Relaxed point defects in LaAl3O6 (C2/c)

Each is one defect in a periodic cell, named by the atoms that it adds and removes. Nearby atoms may have rearranged, and its site needn't be the most stable one. Unless it was free, the lattice is the bulk crystal's, which may come from another functional.

One interstitial Br atom (Al24BrLa8O48, charge -1), loosely relaxed in r2SCAN:
81
Lattice="-10.7852 0 0.0191 -3.0136 8.8872 5.4528 3.0136 8.8872 -5.4528" pbc="T T T"
O -4.356 8.466 -4.976
Al -0.632 8.353 -4.513
O -7.163 8.406 -4.315
Al -8.475 7.248 -4.07
La -8.491 10.611 -4.066
O 0.902 8.208 -3.667
Al -5.52 8.544 -3.61
O -1.731 8.248 -3.075
O 0.473 11.444 -2.829
O -8.265 6.31 -2.634
O -4.703 7.332 -2.636
O -2.791 10.782 -2.628
O -0.455 5.016 -2.353
O -5.87 9.721 -2.313
Al -7.544 4.91 -1.864
O -3.171 5.273 -1.753
Al -2.049 9.445 -1.803
O -8.522 9.676 -1.764
Al -7.709 13.565 -1.825
O -3.343 14.064 -1.752
Al -4.769 15.03 -1.392
La -4.582 2.859 -1.314
Al -4.567 6.24 -1.336
La -9.912 7.398 -1.291
La -4.538 11.67 -1.309
O -5.936 5.176 -1.159
Al -9.732 10.855 -1.224
O -0.468 9.72 -1.063
Al -1.608 4.961 -0.979
Al -1.763 13.965 -0.961
O -6.193 14.055 -0.989
Al -7.004 9.473 -0.907
O -8.717 12.427 -0.876
O -3.289 0.658 -0.327
O -8.48 5.11 -0.295
O -3.152 9.501 -0.335
O -6.47 2.054 -0.164
O -1.225 15.436 -0.153
O -0.899 6.302 -0.133
O -9.674 2.592 0.01
O -6.173 10.642 0.08
O -4.395 15.911 0.056
O -4.448 6.977 0.207
O -2.125 3.866 0.339
O -7.536 8.253 0.312
O -2.047 12.757 0.306
O -9.525 10.705 0.591
Br -9.061 14.73 0.64
Al -9.02 3.911 0.895
Al -3.717 8.369 0.931
O -4.779 3.782 1.018
Al -9.053 12.348 1.024
O -4.712 12.72 0.972
O -10.2 8.047 1.15
La -6.354 6.003 1.234
La -0.856 10.296 1.268
Al -6.131 2.732 1.371
Al -6.011 11.659 1.447
La -6.121 15.134 1.417
Al -11.524 6.967 1.455
O -2.134 8.033 1.65
O -7.52 3.696 1.795
Al -3.198 3.949 1.817
Al -8.611 8.436 1.791
O -7.488 12.488 1.806
Al -3.123 12.816 1.755
O -10.206 3.825 2.191
O -4.716 8.378 2.434
O -10.26 12.487 2.422
O -2.591 11.334 2.513
O -8.002 6.965 2.566
O -11.521 6.113 2.958
O -5.68 10.967 2.979
O -3.622 5.12 3.114
O -8.868 9.482 3.197
O -11.666 9.534 3.701
Al -5.176 9.5 3.733
La -2.548 7.401 3.913
Al -13.007 10.618 4.047
Al -10.075 9.484 4.516
O -3.606 9.652 4.503

One interstitial Br atom (Al24BrLa8O48, charge +1), loosely relaxed in r2SCAN:
81
Lattice="-10.7852 0 0.0191 -3.0136 8.8872 5.4528 3.0136 8.8872 -5.4528" pbc="T T T"
Al -0.853 8.536 -4.57
O -7.212 8.273 -4.47
La 2.274 10.653 -4.158
Al -8.508 7.178 -4.063
O 0.693 7.964 -3.793
Al -5.644 8.385 -3.663
O -1.978 8.53 -3.202
Br -0.207 6.007 -3.14
O -7.135 12.659 -3.113
O -4.995 7.011 -2.807
O 0.467 11.46 -2.822
O -8.013 6.506 -2.554
O -2.742 11.015 -2.475
O -5.946 9.591 -2.396
O -0.604 4.357 -2.247
Al -7.491 5.027 -1.776
O -3.148 5.283 -1.774
O -8.645 9.628 -1.845
Al -7.62 13.793 -1.803
Al -2.193 9.514 -1.745
O -3.277 14.076 -1.582
La -4.725 11.737 -1.454
La -4.691 2.807 -1.389
Al 0.756 10.611 -1.381
Al -4.679 15.091 -1.389
Al -4.587 6.191 -1.349
O -5.932 5.135 -0.96
La -9.588 7.415 -1.038
Al -7.084 9.509 -1.005
O -0.579 9.553 -0.969
O -6.063 14.083 -1.036
Al -1.686 4.934 -0.875
Al -1.675 13.775 -0.903
O -8.65 5.131 -0.387
O -3.356 9.536 -0.371
O -8.732 13.946 -0.368
O -3.277 0.788 -0.33
O -0.816 6.296 -0.222
O -6.551 10.913 -0.17
O -4.625 16.159 -0.055
O -6.368 1.797 -0.017
O -9.739 2.619 -0.012
O -0.936 15.11 -0.044
O -4.31 6.984 0.147
O -9.65 11.369 0.134
O -7.584 8.376 0.289
O -1.964 12.509 0.307
O -2.047 3.86 0.439
O -7.553 17.075 0.357
O -4.723 3.709 0.942
Al -9.042 3.946 0.886
O -4.74 12.548 0.862
Al -3.699 8.414 0.955
Al -9.105 12.812 0.952
O -10.142 8.134 1.18
Al -0.771 7.086 1.31
Al -6.181 11.675 1.321
La -6.316 15.09 1.254
Al -6.082 2.712 1.399
La -11.384 10.393 1.414
La -5.939 5.993 1.484
Al -3.176 12.389 1.593
O -7.472 3.748 1.673
O -2.126 8.102 1.69
O -7.524 12.712 1.745
Al -3.207 3.928 1.796
Al -8.514 8.386 1.845
O -4.821 8.297 2.384
O -2.597 10.999 2.411
O -10.204 12.717 2.393
O -7.845 6.942 2.519
O -11.365 6.214 2.787
O -5.897 10.828 2.79
O -3.694 5.104 3.033
O -8.928 9.524 3.134
Al -5.213 9.479 3.664
O -11.621 9.545 3.759
Al -2.248 10.527 4.035
La -2.271 7.209 4.067
O -3.665 9.624 4.49
Al -10.062 9.353 4.558

One interstitial Br atom (Al24BrLa8O48, charge +3), loosely relaxed in r2SCAN:
81
Lattice="-10.7852 0 0.0191 -3.0136 8.8872 5.4528 3.0136 8.8872 -5.4528" pbc="T T T"
Al -0.777 8.341 -4.474
O -7.133 8.271 -4.296
Al 2.197 7.296 -4.166
La 2.195 10.577 -4.104
O 0.802 8.229 -3.721
Al -5.539 8.387 -3.561
O -7.192 12.616 -3.06
O -1.832 8.155 -2.999
O -4.915 6.936 -2.848
O 0.42 11.546 -2.766
O -8.399 6.387 -2.674
O -2.892 10.725 -2.502
O -5.883 9.495 -2.223
O -0.619 4.978 -2.144
O -3.009 14.292 -1.94
Al -7.728 5.067 -1.821
O -3.298 5.093 -1.739
Al -2.263 9.311 -1.691
O -8.685 9.604 -1.746
Al -7.401 13.769 -1.747
Al -4.695 6.065 -1.389
La 0.522 7.237 -1.443
Al 0.712 10.579 -1.396
La -4.803 11.569 -1.395
Al -4.511 15.013 -1.382
La -4.375 2.72 -1.166
O -6.095 4.989 -1.235
O -0.643 9.553 -0.99
O -5.796 13.87 -1.019
Al -1.8 4.918 -0.858
Al -7.147 9.392 -0.925
O -0.918 15.617 -0.359
O -3.343 0.571 -0.341
O -8.656 5.098 -0.287
O -3.26 9.285 -0.197
O -8.407 13.904 -0.246
O -6.638 10.863 -0.12
O -6.228 1.818 -0.019
O -1.219 6.297 -0.022
O -9.839 2.612 0.061
O -9.813 11.426 0.132
O -4.393 15.836 0.126
O -4.525 6.833 0.15
O -2.198 3.648 0.288
O -7.489 8.242 0.379
O -7.505 17.131 0.367
Br -0.844 12.882 0.469
Al -8.863 12.672 0.89
Al -9.117 3.875 0.962
O -10.19 7.993 0.96
Al -3.654 8.063 1.048
O -2.215 13.729 1.015
O -4.796 3.803 1.101
La -6.532 5.96 1.083
O -4.755 12.463 1.056
La -6.165 14.904 1.338
Al -6.159 11.46 1.414
Al -6.09 2.694 1.464
Al -11.538 6.948 1.483
La -11.452 10.023 1.47
O -7.549 3.637 1.74
Al -3.18 4.021 1.776
Al -8.628 8.297 1.775
O -2.075 8.042 1.913
O -7.546 12.41 1.946
Al -3.365 12.744 2.049
O -10.428 12.926 2.007
O -2.394 11.386 2.495
O -8.008 6.938 2.634
O -4.762 7.856 2.63
O -3.179 5.484 2.733
O -5.798 10.515 2.78
O -10.978 6.335 2.968
O -9.129 9.501 2.981
Al -4.511 6.258 3.525
Al -5.178 9.238 3.76
O -11.627 9.644 3.852
Al -2.276 10.626 4.051
La -12.531 7.36 4.397
O -3.627 9.623 4.457
Al -10.011 9.435 4.556

One interstitial Br atom (Al24BrLa8O48, atomic moments summing to 0.8 μB), loosely relaxed in r2SCAN:
81
Lattice="-10.7852 0 0.0191 -3.0136 8.8872 5.4528 3.0136 8.8872 -5.4528" pbc="T T T"
Al -0.735 8.557 -4.551
O -7.135 8.233 -4.516
La 2.211 10.618 -4.154
Al 2.257 7.262 -4.096
O 0.901 8.355 -3.827
Al -5.604 8.378 -3.668
Br -0.255 5.877 -3.303
O -1.887 8.498 -3.184
O -7.12 12.689 -3.083
O -4.941 7.011 -2.802
O 0.429 11.472 -2.784
O -8.049 6.541 -2.569
O -2.768 10.969 -2.518
O -5.934 9.561 -2.388
O -0.628 3.956 -2.01
Al -7.521 5.066 -1.775
Al -2.175 9.504 -1.755
O -8.634 9.673 -1.801
Al -7.609 13.82 -1.782
O -3.151 5.232 -1.745
O -3.291 14.064 -1.583
La -4.678 2.822 -1.4
La -4.705 11.735 -1.433
Al -4.668 15.112 -1.375
Al -4.574 6.175 -1.341
Al -10.021 10.64 -1.331
La -9.691 7.438 -1.146
O -5.957 5.167 -0.962
Al -7.076 9.493 -1.003
O -0.573 9.571 -0.957
O -6.062 14.127 -0.986
Al -1.665 4.863 -0.868
Al -1.696 13.789 -0.865
O -3.325 0.84 -0.376
O -8.679 5.13 -0.391
O -3.353 9.498 -0.403
O -8.764 13.955 -0.385
O -0.829 6.27 -0.243
O -6.56 10.92 -0.195
O -6.387 1.841 -0.062
O -4.539 16.202 -0.066
O -9.735 2.577 0.026
O -0.994 15.17 -0.044
O -4.305 6.971 0.155
O -9.651 11.387 0.168
O -7.567 8.344 0.274
O -1.965 12.494 0.318
O -7.473 17.1 0.383
O -2.065 3.874 0.506
Al -9.066 3.94 0.89
O -4.728 12.484 0.875
O -4.745 3.73 0.956
Al -3.686 8.407 0.95
Al -9.113 12.846 0.96
O -10.141 8.108 1.118
Al -0.761 7.056 1.29
Al -6.203 11.676 1.299
La -6.212 15.123 1.301
Al -6.105 2.722 1.378
La -11.361 10.368 1.44
La -5.965 6.005 1.471
O -7.487 3.755 1.676
O -2.116 8.071 1.672
Al -3.174 12.382 1.666
O -7.525 12.737 1.731
Al -3.235 3.938 1.831
Al -8.527 8.364 1.804
O -2.594 10.888 2.338
O -4.814 8.289 2.38
O -10.207 12.757 2.401
O -7.856 6.945 2.528
O -5.973 10.773 2.735
O -11.334 6.248 2.8
O -3.715 5.117 3.064
O -8.979 9.512 3.087
Al -5.237 9.483 3.644
O -11.646 9.547 3.787
Al -2.285 10.558 4.023
La -2.295 7.214 4.05
Al -10.069 9.366 4.548
O -3.694 9.636 4.477

One interstitial Br atom (Al24BrLa8O48, charge +2, atomic moments summing to 0.9 μB), loosely relaxed in r2SCAN:
81
Lattice="-10.7852 0 0.0191 -3.0136 8.8872 5.4528 3.0136 8.8872 -5.4528" pbc="T T T"
Al -0.776 8.313 -4.454
O -7.148 8.21 -4.285
Al 2.194 7.197 -4.172
La 2.189 10.539 -4.122
O 0.804 8.136 -3.711
Al -5.549 8.373 -3.566
O -7.223 12.624 -3.053
O -1.833 8.159 -2.99
O -4.897 6.951 -2.828
O 0.436 11.529 -2.777
O -8.382 6.255 -2.706
O -2.867 10.724 -2.504
O -5.903 9.502 -2.253
O -0.594 4.985 -2.156
O -3.022 14.333 -1.98
Al -7.659 4.95 -1.832
O -8.688 9.562 -1.771
O -3.272 5.121 -1.721
Al -2.24 9.314 -1.679
Al -7.443 13.768 -1.726
Al -4.655 6.109 -1.354
La 0.598 7.198 -1.429
Al 0.721 10.56 -1.395
La -4.757 11.534 -1.356
Al -4.533 15.011 -1.39
La -4.408 2.767 -1.171
O -6.044 5.049 -1.147
O -0.631 9.539 -0.965
O -5.816 13.86 -1.021
Al -1.764 4.927 -0.857
Al -7.149 9.384 -0.941
O -0.925 15.643 -0.4
O -3.321 0.576 -0.292
O -8.618 5.068 -0.278
O -3.32 9.319 -0.239
O -8.444 13.926 -0.206
O -6.599 10.816 -0.115
O -6.239 1.843 -0.012
O -1.154 6.289 -0.007
O -9.847 2.611 0.078
O -9.737 11.402 0.097
Br -1.067 12.817 0.096
O -4.444 15.85 0.111
O -4.497 6.869 0.183
O -2.185 3.651 0.278
O -7.5 8.236 0.368
O -7.52 17.142 0.368
O -2.371 13.724 0.825
Al -9.119 3.872 0.988
O -10.176 8.043 0.975
Al -8.985 12.712 0.979
O -4.783 3.799 1.115
La -6.535 5.971 1.07
Al -3.644 8.126 1.053
O -4.785 12.452 1.088
La -6.198 14.865 1.338
Al -6.19 11.455 1.418
Al -6.087 2.705 1.479
Al -11.531 7.018 1.486
La -11.334 10.194 1.515
O -7.556 3.626 1.779
Al -3.159 4.018 1.769
Al -8.622 8.315 1.784
O -2.06 8.118 1.891
O -7.538 12.454 1.915
Al -3.345 12.771 2.009
O -10.281 12.696 2.278
O -2.411 11.398 2.488
O -8.032 6.944 2.633
O -4.755 7.891 2.632
O -3.171 5.508 2.686
O -5.868 10.501 2.795
O -10.999 6.344 2.967
O -9.113 9.513 3.007
Al -4.506 6.266 3.491
Al -5.191 9.251 3.779
O -11.622 9.678 3.867
Al -2.28 10.656 4.044
La -12.542 7.383 4.385
O -3.629 9.646 4.448
Al -10.015 9.45 4.575
